Relaxed surfaces of BeCu6Al (Fm-3m)

Miller indices refer to the conventional cell with roughly a = 7.1 Å. A slab's termination, or an adsorbate's site, needn't be the most stable one. Unless it was free, the lattice is the bulk crystal's, which may come from another functional.

A (111) slab (3 Al, 3 Be and 18 Cu atoms), relaxed in r2SCAN with the first 8 atoms held:
24
Lattice="5.0563 0 0 -2.5281 4.3789 0 0 0 24.4611" pbc="T T F"
Al 0 0 11.198
Cu 2.528 0 11.198
Cu -1.264 2.189 11.198
Cu 1.264 2.189 11.198
Cu 0 1.46 13.263
Be 2.528 1.46 13.263
Cu -1.264 3.649 13.263
Cu 1.264 3.649 13.263
Al 2.528 1.46 6.927
Cu 0 1.479 7.139
Cu -1.248 3.64 7.139
Cu 1.248 3.64 7.139
Cu 1.272 0.734 9.142
Cu 3.785 0.734 9.142
Cu 2.528 2.911 9.142
Be 0 2.919 9.167
Cu 1.271 0.734 15.302
Cu 3.786 0.734 15.302
Al 0 2.919 15.349
Cu 2.528 2.912 15.302
Be 0 0 17.205
Cu 2.528 0.003 17.378
Cu 1.267 2.188 17.378
Cu 3.789 2.188 17.378

A (100) slab (3 Al, 3 Be and 18 Cu atoms), relaxed in r2SCAN with the first 8 atoms held:
24
Lattice="5.0563 0 0 0 5.0563 0 0 0 23.0784" pbc="T T F"
Cu 1.264 1.264 10.645
Cu 3.792 1.264 10.645
Cu 1.264 3.792 10.645
Cu 3.792 3.792 10.645
Al 0 0 12.433
Cu 2.528 0 12.433
Cu 0 2.528 12.433
Be 2.528 2.528 12.433
Cu 1.23 1.23 7.169
Cu 3.827 1.23 7.169
Cu 1.23 3.827 7.169
Cu 3.827 3.827 7.169
Be 0 0 8.822
Al 2.528 2.528 8.826
Cu 2.528 0 8.885
Cu 0 2.528 8.885
Cu 1.281 1.281 14.219
Cu 3.776 1.281 14.219
Cu 1.281 3.776 14.219
Cu 3.776 3.776 14.219
Be 0 0 15.703
Cu 2.528 0 15.959
Cu 0 2.528 15.959
Al 2.528 2.528 16.116

A (110) slab (5 Al, 5 Be and 30 Cu atoms), relaxed in r2SCAN with the first 16 atoms held:
40
Lattice="5.0563 0 0 0 7.1507 0 0 0 25.5167" pbc="T T F"
Cu 1.264 1.788 10.862
Cu 3.792 1.788 10.862
Cu 1.264 5.363 10.862
Cu 3.792 5.363 10.862
Be 0 0 12.126
Cu 2.528 0 12.126
Al 0 3.575 12.126
Cu 2.528 3.575 12.126
Cu 1.264 1.788 13.39
Cu 3.792 1.788 13.39
Cu 1.264 5.363 13.39
Cu 3.792 5.363 13.39
Cu 0 0 14.654
Al 2.528 0 14.654
Cu 0 3.575 14.654
Be 2.528 3.575 14.654
Al 0 3.575 7.071
Cu 2.528 0 7.167
Cu 2.528 3.575 7.234
Be 0 0 7.473
Cu 1.246 1.78 8.281
Cu 3.81 1.78 8.281
Cu 1.246 5.371 8.281
Cu 3.81 5.371 8.281
Al 2.528 0 9.595
Cu 0 3.575 9.614
Be 2.528 3.575 9.614
Cu 0 0 9.702
Cu 1.269 1.872 15.898
Cu 3.787 1.872 15.898
Cu 1.269 5.278 15.898
Cu 3.787 5.278 15.898
Be 0 0 17.07
Cu 2.528 0 17.073
Cu 2.528 3.575 17.365
Al 0 3.575 17.494
Cu 1.236 1.55 18.34
Cu 3.82 1.55 18.34
Cu 1.236 5.601 18.34
Cu 3.82 5.601 18.34

A (331) slab (7 Al, 7 Be and 42 Cu atoms), relaxed in r2SCAN with the first 20 atoms held:
56
Lattice="5.0563 0 0 2.5281 11.0199 0 0 0 25.6234" pbc="T T F"
Cu 2.528 1.16 11.171
Be 5.056 1.16 11.171
Cu 3.792 6.67 11.171
Cu 6.32 6.67 11.171
Cu 1.264 3.19 11.991
Cu 3.792 3.19 11.991
Al 2.528 8.7 11.991
Cu 5.056 8.7 11.991
Be 2.528 5.22 12.812
Cu 5.056 5.22 12.812
Cu 3.792 10.73 12.812
Cu 6.32 10.73 12.812
Al 2.528 1.74 13.632
Cu 5.056 1.74 13.632
Cu 3.792 7.25 13.632
Cu 6.32 7.25 13.632
Cu 1.264 3.77 14.452
Cu 3.792 3.77 14.452
Cu 2.528 9.28 14.452
Be 5.056 9.28 14.452
Cu 1.289 2.26 7.208
Cu 3.767 2.26 7.208
Cu 5.056 4.188 7.903
Be 2.528 4.103 8.071
Cu 3.818 9.386 8.055
Cu 6.295 9.386 8.055
Al 2.528 0.494 8.482
Cu 5.056 0.535 8.601
Cu 3.785 6.163 8.67
Cu 6.328 6.163 8.67
Cu 1.251 2.555 9.592
Cu 3.805 2.555 9.592
Cu 2.528 8.069 9.565
Be 5.056 8.066 9.577
Al 5.056 4.669 10.301
Cu 2.528 4.643 10.355
Cu 3.785 10.2 10.365
Cu 6.327 10.2 10.365
Cu 2.528 5.787 15.158
Cu 1.256 0.269 15.266
Cu 3.8 0.269 15.266
Al 5.056 5.807 15.275
Cu 2.528 2.319 16.039
Be 5.056 2.346 16.039
Cu 3.783 7.859 16.129
Cu 6.33 7.859 16.129
Cu 5.056 9.844 16.869
Cu 1.29 4.389 16.959
Cu 3.766 4.389 16.959
Al 2.528 9.785 17.08
Be 2.528 6.324 17.327
Cu 5.056 6.376 17.633
Cu 1.252 0.855 17.659
Cu 3.804 0.855 17.659
Cu 5.056 2.841 18.335
Al 2.528 2.839 18.504
